Relaxed structures: Fm-3m Ag(111) on Fd-3m MgAl2O4(111)

8 cells of Ag(111) on 2 of MgAl2O4(111), with [10-1] along [1-10]; the film is strained by −1.3% and −1.3% in the plane and +1.1% along its normal. The learned potential PET-MAD placed the film on the substrate, for up to three pairs of terminations. DFT then relaxed up to 6 Å on each side of the interface, with the rest of the substrate held and the rest of the film rigid, and the same atoms of each slab alone.

The interface (Ag40Al32Mg16O64), relaxed in r2SCAN+rVV10:
152
Lattice="-2.8502 4.9368 0 -8.5507 -4.9368 0 0 0 43.2" pbc="T T F"
Al -5.713 3.282 6.927
Mg -5.799 -3.348 7.306
Mg -2.748 1.707 7.381
O -4.177 -2.411 7.728
O -2.879 -0.136 7.709
O -4.407 2.514 7.715
O -7.181 -2.414 8.007
O -8.531 -0.075 8.01
O -5.688 0.008 8.043
O -2.866 4.926 8.036
O -9.865 -2.407 8.052
Al -8.509 -3.26 8.907
Al -9.927 -0.804 8.907
Al -7.168 -0.848 8.877
Al -4.369 -0.79 9.014
Al -1.313 -0.759 9.04
Al -5.72 1.55 9.016
O -2.849 -1.643 9.802
O -8.523 -1.63 9.986
O -7.317 -4.224 10.134
O -5.647 -1.461 10.147
O -1.308 0.702 10.141
O -6.938 0.78 10.149
O -4.382 0.762 10.086
O -2.896 3.453 10.142
Mg -5.743 -3.316 10.716
Mg -2.808 1.669 10.765
Al -8.542 -4.932 11.317
Al -5.72 -0.011 11.338
Mg -2.849 -1.645 11.83
Mg -8.552 -1.647 11.878
O -8.551 -3.468 12.559
O -10.129 -0.734 12.559
O -6.972 -0.734 12.559
O -4.429 -0.734 12.559
O -1.272 -0.734 12.559
O -5.7 1.469 12.559
O -5.7 -3.291 12.684
O -2.85 1.646 12.684
Al -7.126 -4.114 13.66
Al -5.7 -1.646 13.66
Al -7.126 0.823 13.66
Al -4.275 0.823 13.66
Al -1.425 0.823 13.66
Al -2.85 3.291 13.66
O -5.7 0 14.636
O 0 0 14.636
O -6.972 -2.557 14.761
O -4.429 -2.557 14.761
O -8.551 0.177 14.761
O -2.85 0.177 14.761
O -4.122 2.38 14.761
O -1.578 2.38 14.761
Mg -8.551 -1.646 15.406
Mg -2.85 -1.646 15.406
Al -5.7 -3.291 15.987
Al -2.85 1.646 15.987
Mg -5.7 0 16.569
Mg 0 0 16.569
O -6.972 -4.026 17.214
O -5.701 -1.823 17.214
O -7.279 0.911 17.214
O -4.122 0.911 17.214
O -1.578 0.911 17.214
O -2.85 3.114 17.214
O -8.551 -1.646 17.339
O -2.85 -1.646 17.339
Al -7.126 -2.468 18.315
Al -4.275 -2.468 18.315
Al -8.551 0 18.315
Al -2.85 0 18.315
Al -4.275 2.468 18.315
Al -1.425 2.468 18.315
O -5.7 -3.291 19.291
O -2.85 1.646 19.291
O -8.551 -3.114 19.416
O -9.823 -0.911 19.416
O -7.279 -0.911 19.416
O -4.122 -0.911 19.416
O -1.578 -0.911 19.416
O -5.7 1.822 19.416
Mg -5.705 -0.002 20.01
Mg -8.546 -4.934 20.119
Al -2.823 -1.63 20.616
Al -8.584 -1.665 20.655
Mg -5.734 -3.31 21.201
Mg -2.817 1.665 21.206
O -4.129 -2.384 21.821
O -9.823 -2.379 21.947
O -7.295 -2.393 21.867
O -8.571 -0.185 21.867
O -2.838 -0.166 21.884
O -5.699 0.001 21.946
O -4.413 2.562 21.884
O -0.002 -0.001 22.083
Al -7.176 -0.852 22.869
Al -4.25 -0.844 22.871
Al -5.706 1.678 22.871
Al -8.543 -3.311 23.118
Al -9.99 -0.806 23.119
Al -1.395 -0.805 23.111
O -2.894 -1.671 23.957
O -8.508 -1.621 24.015
O -5.704 -1.472 23.961
O -6.977 0.734 23.961
O -4.473 0.709 24.004
O -7.18 -4.145 24.082
O -1.307 0.749 24.126
O -2.856 3.431 24.126
Mg -2.899 1.618 24.351
Mg -5.63 -3.25 24.557
Al -5.751 -0.029 24.999
Ag -2.91 -1.679 26.339
Ag -8.51 -1.62 26.322
Ag -7.163 -4.134 26.606
Ag -1.409 0.81 26.577
Ag -2.854 3.313 26.577
Ag -5.712 -1.669 27.021
Ag -7.152 0.826 27.021
Ag -4.249 0.839 26.96
Ag -8.524 -3.261 28.951
Ag -9.939 -0.811 28.951
Ag -1.393 -0.802 28.953
Ag -2.765 1.697 29.097
Ag -5.725 -3.303 29.227
Ag -7.145 -0.832 29.234
Ag -4.197 -0.816 29.198
Ag -5.657 1.713 29.198
Ag -8.521 -4.917 31.505
Ag -9.946 -2.449 31.505
Ag -7.095 -2.449 31.505
Ag -4.245 -2.449 31.505
Ag -8.521 0.02 31.505
Ag -5.67 0.02 31.505
Ag -2.82 0.02 31.505
Ag -4.245 2.488 31.505
Ag -8.52 -1.63 33.881
Ag -5.67 -1.63 33.881
Ag -9.945 0.839 33.881
Ag -7.095 0.839 33.881
Ag -4.245 0.839 33.881
Ag -1.394 0.839 33.881
Ag -5.67 3.307 33.881
Ag -2.82 3.307 33.881
Ag -8.521 -3.272 36.269
Ag -5.671 -3.272 36.269
Ag -9.946 -0.804 36.269
Ag -7.096 -0.804 36.269
Ag -4.245 -0.804 36.269
Ag -1.395 -0.804 36.269
Ag -5.67 1.665 36.269
Ag -2.82 1.665 36.269

The strained slab of Fm-3m Ag(111) alone (Ag40), relaxed in r2SCAN+rVV10:
40
Lattice="-2.8502 4.9368 0 -8.5507 -4.9368 0 0 0 23.04" pbc="T T F"
Ag -7.12 -4.106 6.756
Ag -8.545 -1.636 6.758
Ag -5.693 -1.639 6.758
Ag -2.842 -1.637 6.759
Ag -7.118 0.829 6.755
Ag -4.268 0.827 6.757
Ag -1.417 0.831 6.757
Ag -2.844 3.297 6.757
Ag -8.541 -3.284 9.149
Ag -5.693 -3.284 9.149
Ag -9.969 -0.815 9.148
Ag -7.117 -0.815 9.148
Ag -1.416 -0.816 9.15
Ag -5.693 1.653 9.147
Ag -4.266 -0.816 9.151
Ag -2.841 1.652 9.151
Ag -8.544 -4.928 11.521
Ag -9.969 -2.459 11.521
Ag -7.119 -2.459 11.521
Ag -4.268 -2.459 11.521
Ag -8.544 0.009 11.521
Ag -5.694 0.009 11.521
Ag -2.843 0.009 11.521
Ag -4.268 2.477 11.521
Ag -7.118 -4.109 13.896
Ag -8.543 -1.641 13.896
Ag -5.693 -1.641 13.896
Ag -2.843 -1.641 13.896
Ag -7.118 0.828 13.896
Ag -4.268 0.828 13.896
Ag -1.418 0.828 13.896
Ag -2.843 3.296 13.896
Ag -8.544 -3.283 16.285
Ag -5.694 -3.283 16.285
Ag -9.969 -0.815 16.285
Ag -7.119 -0.815 16.285
Ag -4.269 -0.815 16.285
Ag -1.419 -0.815 16.285
Ag -5.694 1.654 16.285
Ag -2.844 1.654 16.285
